Relaxed surfaces of AgNb2Se4 (Pnnm)

Miller indices refer to the conventional cell with roughly a = 6.1 Å, b = 14.3 Å, c = 3.5 Å. A slab's termination, or an adsorbate's site, needn't be the most stable one. Unless it was free, the lattice is the bulk crystal's, which may come from another functional.

A (010) slab (2 Ag, 4 Nb and 8 Se atoms), relaxed in r2SCAN with the first 7 atoms held:
14
Lattice="3.5381 0 0 0 6.1135 0 0 0 27.0693" pbc="T T F"
Nb 1.769 2.931 10.947
Nb 0 5.987 10.929
Se 0 1.88 12.583
Se 1.769 5.009 12.568
Ag 1.769 3.057 14.486
Se 1.769 1.105 16.405
Se 0 4.233 16.39
Ag 0 6.058 7.64
Se 0 1.968 9.306
Se 1.769 4.925 9.282
Nb 1.769 3.125 18.043
Nb 0 0.192 18.063
Se 0 4.212 19.635
Se 1.769 1.152 19.724
